Relaxed structures: Fm-3m TiN(100) on P63/mmc V2AlC(0001)

7 cells of TiN(100) on 8 of V2AlC(0001), with [011] along [11-20]; the film is strained by −3.8% and −4.8% in the plane and +1.6% along its normal. The learned potential PET-MAD placed the film on the substrate, for up to three pairs of terminations. DFT then relaxed up to 6 Å on each side of the interface, with the rest of the substrate held and the rest of the film rigid, and the same atoms of each slab alone.

The interface (16 Al, 16 C, 42 N, 42 Ti and 32 V atoms), relaxed in r2SCAN+rVV10:
148
Lattice="2.8797 0 0 0 19.9514 0 0 0 38.4" pbc="T T F"
Al 0.002 1.667 7.157
Al 1.441 4.161 7.157
Al 0.002 6.655 7.157
Al 1.441 9.149 7.157
Al 0.002 11.643 7.157
Al 1.441 14.136 7.157
Al 0.002 16.63 7.157
Al 1.441 19.124 7.157
V 1.441 0.833 9.361
V 0.001 3.327 9.361
V 1.441 5.821 9.361
V 0.001 8.315 9.361
V 1.441 10.809 9.361
V 0.001 13.303 9.361
V 1.441 15.797 9.361
V 0.001 18.291 9.361
C 0 0.004 10.485
C 1.44 2.497 10.485
C 0 4.991 10.485
C 1.44 7.485 10.485
C 0 9.979 10.485
C 1.44 12.473 10.485
C 0 14.967 10.485
C 1.44 17.461 10.485
V 0 1.665 11.617
V 1.44 4.159 11.617
V 0 6.653 11.617
V 1.44 9.147 11.617
V 0 11.641 11.617
V 1.44 14.135 11.617
V 0 16.629 11.617
V 1.44 19.123 11.617
Al 1.44 0.831 13.765
Al 0 3.325 13.765
Al 1.44 5.819 13.765
Al 0 8.313 13.765
Al 1.44 10.807 13.765
Al 0 13.301 13.765
Al 1.44 15.795 13.765
Al 0 18.289 13.765
V 1.44 14.115 15.812
V 0 16.63 15.791
V 1.44 9.185 15.936
V 1.44 19.133 15.892
V 0 1.629 16.031
V 1.44 4.126 16.047
V 0 6.632 15.969
V 0 11.674 15.966
C 1.44 17.444 16.845
C 0 15.009 16.851
C 1.44 7.473 17.046
C 0 10.061 17.064
C 1.44 12.521 17.061
C 0 19.863 17.086
C 1.44 2.398 17.186
C 0 4.972 17.155
V 0 13.521 18.044
V 1.44 15.806 18.017
V 0 8.419 18.11
V 0 18.062 18.072
V 1.44 0.626 18.276
V 0 3.237 18.29
V 1.44 5.861 18.262
V 1.44 10.857 18.296
N 1.44 8.919 19.513
N 1.44 14.304 19.457
N 1.44 17.316 19.635
N 1.44 3.146 20.16
Ti 0 15.835 20.308
N 1.44 0.265 20.374
N 1.44 6.012 20.378
N 1.44 11.542 20.419
Ti 0 1.687 20.519
Ti 0 4.598 20.545
Ti 0 7.412 20.488
Ti 0 12.968 20.502
Ti 0 18.781 20.476
Ti 0 10.116 20.562
N 0 15.898 22.448
N 0 18.733 22.548
Ti 1.44 0.221 22.563
N 0 1.66 22.589
Ti 1.44 3.099 22.583
N 0 4.532 22.596
Ti 1.44 5.973 22.595
N 0 7.379 22.591
N 0 10.203 22.629
Ti 1.44 11.62 22.613
N 0 13.056 22.567
Ti 1.44 8.78 22.749
Ti 1.44 14.495 22.678
Ti 1.44 17.3 22.661
N 1.44 0.236 24.742
Ti 0 1.657 24.704
N 1.44 3.084 24.741
Ti 0 4.506 24.701
Ti 0 7.349 24.728
Ti 0 10.218 24.728
Ti 0 13.06 24.697
Ti 0 15.907 24.688
N 1.44 17.337 24.737
Ti 0 18.768 24.684
N 1.44 5.929 24.759
N 1.44 8.786 24.802
N 1.44 11.639 24.772
N 1.44 14.485 24.755
Ti 1.44 0.235 26.908
N 0.001 1.659 26.878
Ti 1.44 3.085 26.908
N 0.001 4.509 26.878
Ti 1.44 5.935 26.908
N 0.001 7.359 26.878
Ti 1.44 8.786 26.908
N 0.001 10.209 26.878
Ti 1.44 11.636 26.908
N 0.001 13.059 26.878
Ti 1.44 14.486 26.908
N 0.001 15.91 26.878
Ti 1.44 17.336 26.908
N 0.001 18.76 26.878
N 1.439 0.233 29.037
Ti 2.877 1.659 29.016
N 1.439 3.083 29.037
Ti 2.877 4.509 29.016
N 1.439 5.934 29.037
Ti 2.877 7.359 29.016
N 1.439 8.784 29.037
Ti 2.877 10.209 29.016
N 1.439 11.634 29.037
Ti 2.877 13.059 29.016
N 1.439 14.484 29.037
Ti 2.877 15.909 29.016
N 1.439 17.334 29.037
Ti 2.877 18.76 29.016
Ti 1.439 0.233 31.059
Ti 1.439 3.084 31.059
Ti 1.439 5.934 31.059
Ti 1.439 8.784 31.059
Ti 1.439 11.634 31.059
Ti 1.439 14.484 31.059
Ti 1.439 17.335 31.059
N 2.879 1.66 31.291
N 2.879 4.51 31.291
N 2.879 7.36 31.291
N 0 10.211 31.291
N 0 13.061 31.291
N 0 15.911 31.291
N 0 18.761 31.291

The strained slab of Fm-3m TiN(100) alone (42 N and 42 Ti atoms), relaxed in r2SCAN+rVV10:
84
Lattice="2.8797 0 0 0 19.9514 0 0 0 24" pbc="T T F"
N 1.441 0.226 6.549
N 1.441 3.076 6.549
N 1.441 5.926 6.549
N 1.441 8.777 6.549
N 1.441 11.627 6.549
N 1.441 14.477 6.549
N 1.441 17.327 6.549
Ti 0.001 1.651 6.767
Ti 0.001 4.501 6.767
Ti 0.001 7.351 6.767
Ti 0.001 10.202 6.767
Ti 0.001 13.052 6.767
Ti 0.001 15.902 6.767
Ti 0.001 18.752 6.767
Ti 1.441 0.226 8.836
N 0.001 1.651 8.756
Ti 1.441 3.076 8.836
N 0.001 4.501 8.756
Ti 1.441 5.926 8.836
N 0.001 7.352 8.756
Ti 1.441 8.777 8.836
N 0.001 10.202 8.756
Ti 1.441 11.627 8.836
N 0.001 13.052 8.756
Ti 1.441 14.477 8.836
N 0.001 15.902 8.756
Ti 1.441 17.327 8.836
N 0.001 18.752 8.756
Ti 0.001 1.651 10.872
Ti 0.001 4.501 10.872
Ti 0.001 7.351 10.872
Ti 0.001 10.202 10.872
Ti 0.001 13.052 10.872
Ti 0.001 15.902 10.872
Ti 0.001 18.752 10.872
N 1.441 0.226 10.968
N 1.441 3.076 10.968
N 1.441 5.926 10.968
N 1.441 8.777 10.968
N 1.441 11.627 10.968
N 1.441 14.477 10.968
N 1.441 17.327 10.968
Ti 1.441 0.227 13.09
N 0.002 1.65 13.06
Ti 1.441 3.077 13.09
N 0.002 4.5 13.06
Ti 1.441 5.927 13.09
N 0.002 7.351 13.06
Ti 1.441 8.777 13.09
N 0.002 10.201 13.06
Ti 1.441 11.627 13.09
N 0.002 13.051 13.06
Ti 1.441 14.477 13.09
N 0.002 15.901 13.06
Ti 1.441 17.328 13.09
N 0.002 18.751 13.06
N 1.44 0.225 15.219
Ti 2.878 1.65 15.199
N 1.44 3.075 15.219
Ti 2.878 4.5 15.199
N 1.44 5.925 15.219
Ti 2.878 7.35 15.199
N 1.44 8.775 15.219
Ti 2.878 10.201 15.199
N 1.44 11.625 15.219
Ti 2.878 13.051 15.199
N 1.44 14.476 15.219
Ti 2.878 15.901 15.199
N 1.44 17.326 15.219
Ti 2.878 18.751 15.199
Ti 1.44 0.225 17.241
Ti 1.44 3.075 17.241
Ti 1.44 5.925 17.241
Ti 1.44 8.775 17.241
Ti 1.44 11.626 17.241
Ti 1.44 14.476 17.241
Ti 1.44 17.326 17.241
N 0.001 1.652 17.474
N 0.001 4.502 17.474
N 0.001 7.352 17.474
N 0.001 10.202 17.474
N 0.001 13.052 17.474
N 0.001 15.903 17.474
N 0.001 18.753 17.474
